Relaxed point defects in InZnF3 (Pm-3m)

Each is one defect in a periodic cell, named by the atoms that it adds and removes. Nearby atoms may have rearranged, and its site needn't be the most stable one. Unless it was free, the lattice is the bulk crystal's, which may come from another functional.

One F vacancy (F35In12Zn12, charge +1), relaxed in r2SCAN:
59
Lattice="4.1162 8.2324 4.1162 4.1162 4.1162 -8.2324 -4.1162 8.2324 -4.1162" pbc="T T T"
Zn 2.062 10.337 -10.283
F 1.989 12.413 -10.311
F 1.978 14.392 -8.294
F 2.138 6.19 -8.176
F -2.008 10.286 -8.233
F 2.059 10.289 -8.233
In -0.004 12.361 -8.217
F 2.158 4.176 -6.17
Zn 1.814 6.154 -6.182
F 2.126 8.167 -6.162
F 6.083 8.174 -6.188
Zn 2.055 10.243 -6.182
Zn -2.044 10.294 -6.151
F 0.007 10.259 -6.158
Zn 6.169 10.25 -6.174
F 4.118 10.352 -6.186
F 2.043 12.341 -6.152
F -0.004 14.349 -6.17
Zn 2.066 14.41 -6.217
F 4.117 14.407 -6.179
F 2.058 16.46 -6.173
F 4.115 18.462 -6.173
Zn 6.169 14.403 -6.135
F 2.132 6.18 -4.174
In 4.043 12.293 -4.177
In 0.075 12.416 -4.191
In 4.034 16.526 -4.181
In -0.001 8.233 -4.118
In 4.113 8.228 -4.09
F -2.123 10.284 -4.063
F 2.153 10.291 -4.137
F 6.177 10.293 -4.119
F 1.999 14.381 -4.136
F 0.007 2.116 -2.069
F 2.059 4.116 -2.061
F -0.005 6.199 -2.08
Zn 2.045 6.171 -2.086
F 2.135 8.215 -2.098
F 0.131 10.224 -2.109
Zn -1.812 10.311 -2.054
F 4.157 10.308 -2.075
Zn 6.181 10.331 -2.063
F 2.06 12.348 -2.062
F -0.039 14.394 -2.052
Zn 1.996 14.405 -2.069
Zn 2.123 10.291 -2.049
F 3.988 14.472 -2.018
F 1.987 16.481 -2.028
In 0.005 4.108 -0.018
F 2.008 6.177 -0.006
In 4.114 8.23 0
F 2.121 10.318 0.014
F 1.965 14.408 0.017
In 0.087 8.171 0.067
In 4.039 12.282 0.074
In 0.072 12.402 0.063
F 2.059 8.239 2.044
F 2.072 12.355 2.027
In 4.118 8.234 4.088

One F vacancy (F35In12Zn12, charge -1), loosely relaxed in r2SCAN:
59
Lattice="4.1162 8.2324 4.1162 4.1162 4.1162 -8.2324 -4.1162 8.2324 -4.1162" pbc="T T T"
Zn 2.014 10.278 -10.308
F -0.005 10.403 -10.3
Zn 1.223 14.364 -10.318
F 2.102 8.241 -10.182
In 3.954 16.292 -8.335
F 2.064 10.29 -8.236
F 2.154 14.402 -8.25
In 0.004 12.304 -8.051
In 0.164 8.073 -8.021
F 2.019 12.339 -6.293
F 2.016 16.456 -6.251
F 1.997 8.2 -6.239
F 4.124 10.175 -6.181
Zn -2.087 10.278 -6.185
F 0.001 10.282 -6.189
Zn 2.102 10.299 -6.159
Zn 6.119 10.304 -6.208
F 4.116 14.405 -6.184
Zn 2.883 6.216 -6.146
F 6.223 12.354 -6.119
Zn 2.058 14.387 -6.135
In 0.158 4.362 -4.315
F 1.993 6.131 -4.135
F -2.09 6.257 -4.104
In -0.025 8.263 -4.084
In 4.124 8.34 -4.051
F 2.098 10.204 -4.133
F -1.98 10.32 -4.106
F 6.178 10.291 -4.119
F 6.083 14.406 -4.113
F 1.982 14.456 -4.131
In 4.275 12.522 -4.009
In -0.153 12.126 -3.92
F 4.128 6.153 -2.179
F 2.062 4.116 -2.062
Zn 2.086 6.19 -2.055
F 2.154 8.219 -2.105
F 4.169 10.261 -2.106
F 2.059 12.35 -2.062
F 6.072 12.378 -2.081
Zn 1.969 14.389 -2.072
F 3.957 14.391 -2.113
F -0.009 2.072 -1.951
F 0.003 6.184 -2.05
F -1.985 8.263 -2.019
F 0.167 10.289 -2.032
Zn 2.156 10.314 -2.041
Zn 6.231 10.273 -2.025
F -1.951 12.317 -2.048
F -0.047 14.436 -2.024
F 1.972 16.479 -2.022
In -0.016 4.164 -0.178
In -0.162 8.385 -0.188
In -0.025 16.355 -0.064
F 2.109 6.143 -0.014
In 4.114 8.232 0.011
F 2.136 10.24 0.01
F 6.129 10.322 0.008
Zn 2.059 10.312 2.015

One Zn vacancy (F36In12Zn11, charge -2), relaxed in r2SCAN:
59
Lattice="4.1162 8.2324 4.1162 4.1162 4.1162 -8.2324 -4.1162 8.2324 -4.1162" pbc="T T T"
F -0.001 10.269 -10.264
In 0.198 12.542 -8.394
In 3.896 16.251 -8.441
In 0.017 8.266 -8.224
F 2.052 10.266 -8.227
F 2.06 14.407 -8.066
In 4.27 8.105 -8.045
Zn -2.046 10.308 -6.28
Zn 1.953 6.188 -6.161
F 3.944 6.17 -6.178
F 2.046 8.245 -6.203
F 0.014 10.271 -6.216
Zn 2.056 10.293 -6.174
F 4.109 10.303 -6.171
F 2.091 12.334 -6.164
F 6.165 12.383 -6.182
Zn 2.047 14.385 -6.074
F 4.123 14.404 -6.145
F 2.06 16.467 -6.145
In 4.272 8.044 -4.301
F -2.044 10.282 -4.289
In 0.004 4.146 -4.09
F -2.021 6.153 -4.12
F 2.03 6.161 -4.104
F 2.103 10.303 -4.132
F 6.147 10.303 -4.115
In 4.103 12.311 -4.144
F 2.07 14.415 -4.082
F 6.14 14.413 -4.122
In -0.162 8.408 -3.925
In -3.895 8.458 -3.895
In -0.223 12.138 -3.934
F 2.039 4.128 -2.081
Zn -2.062 6.066 -2.063
F 0.012 6.15 -2.073
Zn 2.062 6.169 -2.056
F -2.054 8.061 -2.064
F 0.173 10.293 -2.067
Zn 2.163 10.273 -2.073
F 4.156 10.295 -2.055
Zn 6.209 10.291 -2.092
F 6.133 12.343 -2.06
F 2.104 12.351 -2.06
F 0.003 14.431 -2.083
F 4.078 14.4 -2.066
F 2.066 16.459 -2.1
F 4.107 6.196 -2.034
F 2.083 8.217 -2.037
Zn 2.023 14.404 -2.027
In -0.178 8.377 -0.186
F 2.076 6.203 -0.009
In 4.085 8.189 -0.008
F 2.095 10.284 0.003
F 6.171 10.282 -0.041
F 2.07 4.285 2.048
F 4.113 10.29 2.021
Zn 2.063 6.282 2.063
Zn 2.06 10.289 2.058
F 2.073 12.311 2.062

One In vacancy (F36In11Zn12, charge -1), relaxed in r2SCAN:
59
Lattice="4.1162 8.2324 4.1162 4.1162 4.1162 -8.2324 -4.1162 8.2324 -4.1162" pbc="T T T"
In -0.006 12.333 -8.309
In 4.108 8.172 -8.236
F -2.05 10.299 -8.242
F 2.065 10.292 -8.245
F 2.057 14.42 -8.248
F 0.005 6.182 -6.183
Zn 2.083 6.157 -6.201
F 4.118 6.212 -6.168
F 2.06 8.232 -6.188
Zn -2.073 10.275 -6.163
F 0.002 10.296 -6.193
Zn 2.063 10.292 -6.181
F 4.126 10.282 -6.182
F 6.149 12.349 -6.198
F 2.074 12.35 -6.205
Zn 2.061 14.405 -6.182
F 4.124 14.416 -6.198
F 2.06 16.47 -6.188
F 4.116 18.506 -6.169
F 2.067 6.168 -4.129
In -0.08 8.222 -4.116
In 4.125 8.226 -4.12
F -2.017 10.32 -4.128
F 2.057 10.292 -4.126
F 6.146 10.278 -4.125
In -0.008 12.338 -4.108
In 4.221 12.344 -4.118
F 2.067 14.431 -4.125
F 6.152 14.425 -4.123
In 4.111 16.455 -4.103
F 2.066 4.116 -2.068
Zn -2.08 6.192 -2.085
F -0.002 6.171 -2.08
Zn 2.058 6.178 -2.066
F 4.119 6.181 -2.07
F -2.029 8.237 -2.055
F 2.051 8.235 -2.067
Zn -2.082 10.281 -2.089
F -0.003 10.298 -2.074
Zn 2.06 10.293 -2.065
F 4.121 10.301 -2.075
Zn 6.197 10.308 -2.084
F -2.046 12.353 -2.08
F 2.059 12.354 -2.06
F 6.155 12.35 -2.06
F 0.008 14.405 -2.108
Zn 2.046 14.423 -2.051
F 2.085 16.469 -2.094
F 2.061 6.171 -0.006
In 0.004 8.241 -0.001
F 2.058 10.294 -0.002
In 0.019 12.414 0.014
In 4.117 12.353 -0.008
F 2.079 14.392 -0.013
In 4.13 8.227 0.08
F 4.123 10.305 2.033
F 2.064 12.348 2.033
Zn 2.089 6.186 2.072
Zn 2.086 10.276 2.077

One interstitial F atom (F37In12Zn12, charge +1), relaxed in r2SCAN:
61
Lattice="4.1162 8.2324 4.1162 4.1162 4.1162 -8.2324 -4.1162 8.2324 -4.1162" pbc="T T T"
Zn 1.951 14.411 -10.25
F 2 10.322 -8.284
In 4.089 8.257 -8.236
F -2.017 10.328 -8.181
In 4.077 12.291 -8.189
F 2.146 14.442 -8.249
In 0.06 8.183 -8.135
In 0.108 12.224 -8.119
In 4.141 16.388 -8.146
F 4.139 5.704 -6.556
F 4.099 10.261 -6.471
F 1.842 8.224 -6.444
F 2.056 12.311 -6.305
F 1.857 16.527 -6.344
F 4.101 18.527 -6.285
Zn 6.103 10.211 -6.179
Zn -2.04 10.29 -6.152
F 0.057 10.29 -6.201
Zn 2.07 14.347 -6.178
F 4.103 14.433 -6.245
Zn 2.268 6.282 -6.077
Zn 2.106 10.235 -6.127
F 3.974 7.613 -5.119
F 5.682 9.933 -4.167
F 1.975 14.431 -4.183
In 0.04 4.239 -4.119
F -1.964 6.131 -4.145
F 1.917 6.063 -4.124
In -0.154 8.267 -4.077
F 2.523 9.969 -4.115
F -1.981 10.194 -4.136
In 8.2 12.302 -4.114
F 6.11 14.344 -4.128
In -0.101 12.323 -4.016
In 4.226 12.551 -3.997
In 4.129 8.54 -3.386
F 4.136 6.49 -2.407
F -1.914 12.304 -2.287
F 2.283 8.259 -2.219
F 0.004 10.278 -2.176
F 6.063 12.325 -2.168
F -0.032 14.347 -2.161
F 4.106 14.349 -2.164
Zn 2.063 6.136 -2.09
Zn -2.054 6.152 -2.083
F -1.964 8.199 -2.147
F 2.063 12.329 -2.121
Zn 2.05 14.385 -2.084
F 2.081 16.437 -2.07
F 2.141 4.106 -2.039
F 0.025 6.115 -2.041
F 4.118 10.196 -2.015
Zn 1.973 10.346 -1.983
Zn 6.254 10.366 -1.928
F 2.176 6.164 -0.081
F 2.003 10.288 0.016
In 4.091 8.169 0.297
F 2.034 8.159 1.996
F 2.043 12.335 2.041
F 4.119 10.195 2.092
Zn 2.069 10.278 2.067

One interstitial F atom (F37In12Zn12, charge -1), loosely relaxed in r2SCAN:
61
Lattice="4.1162 8.2324 4.1162 4.1162 4.1162 -8.2324 -4.1162 8.2324 -4.1162" pbc="T T T"
F 0.003 10.294 -10.275
Zn 2.067 10.281 -10.261
Zn 2.057 14.408 -10.253
F 2.051 6.184 -8.208
F 2.097 10.335 -8.227
In 4.005 12.338 -8.162
F 2.078 14.406 -8.212
In 4.008 4.091 -8.084
In -0.165 12.287 -8.127
Zn 2.039 6.19 -6.158
F 4.121 6.222 -6.161
F -0.03 10.247 -6.153
Zn 2.047 10.247 -6.168
F 2.111 12.298 -6.242
F 6.159 12.345 -6.179
Zn 2.058 14.394 -6.178
F 4.123 14.378 -6.167
F 1.985 4.148 -6.083
F -0.037 6.294 -6.136
F 2.107 8.232 -6.119
Zn -2.059 10.062 -6.122
F 4.117 10.28 -6.141
Zn 6.178 10.324 -6.124
F 0.011 14.389 -6.137
Zn 6.191 14.38 -6.144
F 2.048 16.455 -6.056
F 6.139 8.284 -6.029
F -2.071 8.424 -4.925
In 4.191 8.243 -4.164
F 2.137 14.097 -4.173
In 4.17 16.447 -4.216
F 2.105 2.231 -4.108
In -0.014 4.096 -4.076
F 2.103 6.131 -4.093
F 6.136 10.241 -4.057
F 2.098 10.376 -4.099
In -0.039 12.333 -4.102
In 3.999 12.37 -4.071
In 0.094 8.197 -3.996
F -2.069 10.72 -4.003
F 2.057 16.347 -3.076
F -1.995 4.084 -2.085
F 2.106 4.111 -2.082
F 0.014 6.176 -2.06
F -2.003 8.24 -2.075
Zn 2.052 14.568 -2.053
Zn 2.07 6.171 -2.028
F 2.06 8.231 -2.014
F 0.002 10.333 -2.043
Zn 2.051 10.299 -2.039
F 4.102 10.281 -1.996
Zn 6.155 10.294 -2.03
F 2.068 12.377 -2.01
F 0.025 14.481 -1.998
In 4.017 8.23 -0.068
In 0.072 4.084 -0.003
F 2.047 6.068 0.038
F 2.039 10.348 0.022
In 0.111 12.38 -0.032
F 2.035 14.234 0.04
F 4.158 10.219 2.081

One interstitial Zn atom (F36In12Zn13, charge +2), loosely relaxed in r2SCAN:
61
Lattice="4.1162 8.2324 4.1162 4.1162 4.1162 -8.2324 -4.1162 8.2324 -4.1162" pbc="T T T"
F 0.019 10.265 -10.271
Zn 2.055 10.223 -10.226
F 2.063 12.35 -10.23
Zn 2.052 14.473 -10.228
F 2.072 16.497 -10.242
F 2.223 6.015 -8.231
F 2.046 10.321 -8.208
In 0.035 12.33 -8.217
F 2.067 14.384 -8.206
Zn 2.057 6.179 -6.176
F -0.018 10.322 -6.201
Zn 2.077 10.32 -6.201
Zn -2.055 10.358 -6.245
Zn 2.057 14.405 -6.178
F 2.089 16.461 -6.229
F 4.105 6.225 -6.119
F 4.115 10.31 -6.119
F 2.032 12.352 -6.132
F 4.141 14.36 -6.131
F 1.904 8.241 -6.014
F 6.325 12.35 -6.004
F 2.054 14.437 -4.15
In -0.018 4.126 -4.087
F 1.894 6.335 -4.125
Zn -2.061 8.233 -4.124
In 4.253 8.205 -4.089
In 0.533 8.255 -4.117
F 1.893 10.145 -4.123
F -2.077 10.356 -4.108
F 6.341 10.438 -4.113
In -0.019 12.332 -4.108
In 7.711 12.325 -4.132
In 3.976 12.37 -4.15
In 4.085 16.475 -4.123
F 2.073 18.503 -4.148
F 1.908 8.233 -2.238
F 6.328 12.344 -2.23
F 0.018 2.092 -2.085
F -2.008 4.088 -2.071
F 2.01 4.147 -2.059
F 4.092 6.231 -2.111
F 4.121 10.277 -2.125
F 2.048 12.316 -2.125
Zn 2.062 14.339 -2.127
F 0.013 14.415 -2.093
F 4.126 14.358 -2.131
F 2.053 16.465 -2.129
F -0.017 6.151 -2.045
Zn 2.068 6.16 -2.028
F -0.013 10.282 -2.042
Zn 2.082 10.3 -2.019
Zn 6.158 10.26 -2.034
In 0.019 4.108 -0.03
F 2.041 6.233 -0.001
In 4.134 8.202 0.035
In -0.015 8.255 -0.029
F 2.077 10.24 -0.004
In 0.022 12.367 -0.004
F 2.079 14.344 -0.018
Zn 2.038 6.165 2.019
Zn 2.05 10.305 2.023

One interstitial In atom (F36In13Zn12, charge +3), loosely relaxed in r2SCAN:
61
Lattice="4.1162 8.2324 4.1162 4.1162 4.1162 -8.2324 -4.1162 8.2324 -4.1162" pbc="T T T"
Zn 2.074 14.537 -10.17
F 2.078 16.523 -10.198
Zn 2.059 10.164 -10.139
F 2.04 12.353 -10.114
In 0.063 12.375 -8.258
F 2.261 5.984 -8.231
F 1.992 10.35 -8.168
F 2.049 14.343 -8.185
In 4.145 16.507 -8.19
Zn -2.057 10.416 -6.332
F 2.106 16.465 -6.282
F 4.174 18.521 -6.266
Zn 2.058 6.176 -6.181
Zn 2.072 10.328 -6.2
Zn 2.059 14.406 -6.177
F 4.116 6.188 -6.143
F -0.054 10.298 -6.092
F 4.109 10.348 -6.07
F 2.013 12.351 -6.071
F 4.153 14.34 -6.112
F 1.866 8.243 -5.98
F 6.338 12.348 -5.971
In -0.025 12.302 -4.158
In 3.953 12.343 -4.208
F 2.068 14.479 -4.17
F 2.127 18.476 -4.187
In -0.035 4.162 -4.112
F 1.857 6.364 -4.128
In -2.057 8.234 -4.119
In 0.618 8.262 -4.102
F 1.876 10.113 -4.118
F -2.1 10.476 -4.075
F 6.357 10.469 -4.122
In 7.617 12.316 -4.137
In 4.055 16.43 -4.098
In 4.283 8.235 -4.026
F 1.894 8.234 -2.27
F 6.366 12.342 -2.263
F 4.125 10.239 -2.171
F 2.04 12.289 -2.169
Zn 2.043 14.275 -2.183
F 2.077 16.467 -2.241
F -1.939 4.068 -2.087
F -0.046 6.215 -2.101
F 4.08 6.247 -2.127
F -0.02 10.212 -2.096
F 4.116 14.4 -2.105
F 0.046 2.024 -2.022
F 1.94 4.168 -2.039
Zn 2.062 6.158 -2.009
Zn 2.085 10.312 -1.997
Zn 6.164 10.254 -2.038
F 0.022 14.488 -2.033
F 2.102 14.225 -0.051
In 0.035 4.063 -0.007
F 2.029 6.252 -0.002
In 4.128 8.196 0.023
In -0.01 8.263 -0.026
F 2.089 10.223 -0.007
Zn 2.033 6.152 1.989
Zn 2.055 10.309 2

One interstitial In atom (F36In13Zn12, charge +1), loosely relaxed in r2SCAN:
61
Lattice="4.1162 8.2324 4.1162 4.1162 4.1162 -8.2324 -4.1162 8.2324 -4.1162" pbc="T T T"
Zn 2.067 10.198 -10.205
Zn 2.061 14.497 -10.2
F 2.042 12.378 -9.959
F -2.031 10.317 -8.261
In 0.027 12.387 -8.251
F 2.103 6.193 -8.235
In 4.11 8.184 -8.233
F 2.036 10.279 -8.217
F 2.002 14.49 -8.194
Zn -2.065 10.38 -6.273
F -0.01 6.194 -6.164
Zn 2.056 6.177 -6.175
F 4.122 6.164 -6.193
F 2.027 8.236 -6.219
Zn 2.062 10.322 -6.236
F 2.084 12.355 -6.194
Zn 2.056 14.407 -6.177
F 4.121 14.394 -6.176
F 2.036 16.463 -6.165
F 4.141 18.521 -6.235
F 2.09 4.119 -6.131
F 6.141 8.266 -6.117
F -0.022 10.299 -6.121
F 4.112 10.324 -6.146
In -0.044 12.323 -4.16
In 3.948 12.307 -4.168
F 2.116 14.332 -4.16
In 0.009 4.16 -4.123
F 2.007 6.17 -4.117
In -2.061 8.221 -4.12
In 0.757 8.281 -4.103
In 4.286 8.268 -4.065
F 6.148 10.195 -4.111
F 2.091 10.384 -4.135
F -2.058 10.614 -4.107
In 7.476 12.307 -4.135
In 4.09 16.425 -4.099
F 2.072 16.45 -2.402
Zn 2.056 14.314 -2.151
F 2.022 4.153 -2.088
F -0.018 6.228 -2.095
F 4.11 6.197 -2.067
F -0.008 10.28 -2.084
F 4.124 10.263 -2.103
F 2.102 12.313 -2.141
F 0.017 2.006 -2.023
F -2.019 4.078 -2.019
Zn 2.078 6.158 -2.025
F 2.034 8.245 -2
Zn 2.079 10.317 -1.997
Zn 6.173 10.264 -2.01
F 0.013 14.421 -2.046
F 2.051 6.153 -0.012
In -0.003 8.234 -0.021
In 4.122 8.225 0.016
F 2.07 10.323 0.005
In 0.042 12.373 0.036
F 2.059 14.047 -0.014
Zn 2.04 6.148 1.991
F 2.087 8.223 1.985
Zn 2.038 10.307 2.018

Zn in place of one In atom (F36In11Zn13, charge +1), loosely relaxed in r2SCAN:
60
Lattice="4.1162 8.2324 4.1162 4.1162 4.1162 -8.2324 -4.1162 8.2324 -4.1162" pbc="T T T"
Zn 2.027 10.313 -10.311
Zn 2.019 14.369 -10.314
F 0.005 10.209 -10.197
In -0.011 12.337 -8.327
F 2.133 14.362 -8.25
F 2.239 6.084 -8.219
In -0.031 8.279 -8.208
F -2.013 10.322 -8.202
F 2.122 10.359 -8.237
F 2.24 4.114 -6.261
F 2.099 8.251 -6.15
F 0.022 10.302 -6.17
Zn 2.062 10.255 -6.234
F 0.037 14.405 -6.193
Zn 2.06 14.442 -6.245
F 2.118 16.453 -6.175
Zn 2.066 6.236 -6.11
F 4.117 6.243 -6.057
Zn -2.094 10.264 -6.148
F 4.162 10.305 -6.147
F 4.152 14.408 -6.148
F 2.168 12.353 -6.031
In -0.237 12.286 -4.169
In 0.015 4.151 -4.067
F -2.013 6.117 -4.104
F 2.088 6.116 -4.103
In 4.095 8.198 -4.14
F -2.014 10.327 -4.114
F 2.166 10.44 -4.123
F 6.362 10.379 -4.112
Zn 5.837 12.346 -4.117
In 3.368 12.378 -4.09
F 2.154 14.284 -4.115
In -0.161 8.233 -4.042
F 2.149 12.35 -2.191
F -0.005 2.149 -2.119
F 0.013 6.181 -2.066
Zn 2.074 6.178 -2.07
F -1.971 8.227 -2.058
F 2.095 8.221 -2.119
F 0.029 10.268 -2.092
F 4.154 10.304 -2.065
F 0.016 14.344 -2.124
F 4.134 14.389 -2.072
F 2.089 16.473 -2.135
F -1.996 4.141 -2.002
F 2.075 4.116 -2.013
Zn 2.059 10.228 -2.019
Zn 6.189 10.241 -1.983
F -1.994 12.324 -2.018
Zn 2.016 14.484 -1.972
In -0.029 4.035 -0.082
In -0.065 8.203 -0.087
F 2.11 6.204 -0.02
F 2.109 10.286 -0.014
In -0.018 12.434 -0.028
In 4.104 8.227 0.103
Zn 2.078 6.115 1.994
Zn 2.065 10.358 1.998
F 2.246 8.237 2.153

In in place of one Zn atom (F36In13Zn11, charge +1), relaxed in r2SCAN:
60
Lattice="4.1162 8.2324 4.1162 4.1162 4.1162 -8.2324 -4.1162 8.2324 -4.1162" pbc="T T T"
In 2.056 14.405 -10.29
In 4.018 8.303 -8.321
F -2.032 10.319 -8.248
F 2.084 10.253 -8.232
F 2.059 14.4 -8.198
In -0.1 12.257 -8.145
In 4.206 12.273 -8.14
Zn 2.036 6.164 -6.191
F 4.081 6.184 -6.18
F -2.048 8.234 -6.185
Zn -2.079 10.282 -6.197
F -0.004 10.323 -6.206
Zn 2.059 10.288 -6.172
F 4.115 10.329 -6.204
Zn 6.17 10.294 -6.177
Zn 2.076 14.413 -6.153
F 4.117 14.4 -6.17
F 2.051 16.463 -6.162
F 6.174 16.458 -6.172
F 4.123 18.486 -6.199
F -0.016 6.201 -6.148
F 2.016 8.231 -6.146
F 2.023 12.348 -6.134
F 0.004 14.383 -6.143
In 0.08 8.142 -4.22
F -2.056 10.3 -4.151
In 8.136 12.27 -4.209
In 0.093 12.428 -4.208
F 2.027 6.205 -4.121
F 2.089 10.264 -4.111
F 6.199 10.329 -4.124
In 4.107 12.36 -4.094
F 2.037 14.383 -4.102
F 6.166 14.412 -4.118
In 4.095 16.45 -4.11
In 4.028 8.31 -4.013
F 2.098 4.116 -2.101
Zn -2.056 6.167 -2.055
Zn 2.057 6.174 -2.058
F -2.055 8.198 -2.061
F 2.102 8.233 -2.089
F 0.033 10.285 -2.054
F 4.13 10.263 -2.081
Zn 6.185 10.289 -2.07
F 2.071 12.347 -2.059
F 6.156 12.349 -2.054
F 0.001 6.136 -2.035
Zn 2.078 10.298 -2.042
F -0.009 14.445 -2.03
Zn 2.043 14.406 -2.049
F 2.033 6.213 -0.001
In 4.133 8.243 -0.011
F 2.063 10.285 0.002
In 4.122 12.336 -0.021
F 2.035 14.368 0.007
In 0.091 12.419 0.087
F 2.058 4.148 2.059
F 2.057 8.237 2.058
Zn 2.057 10.29 2.058
F 4.114 10.296 2.053
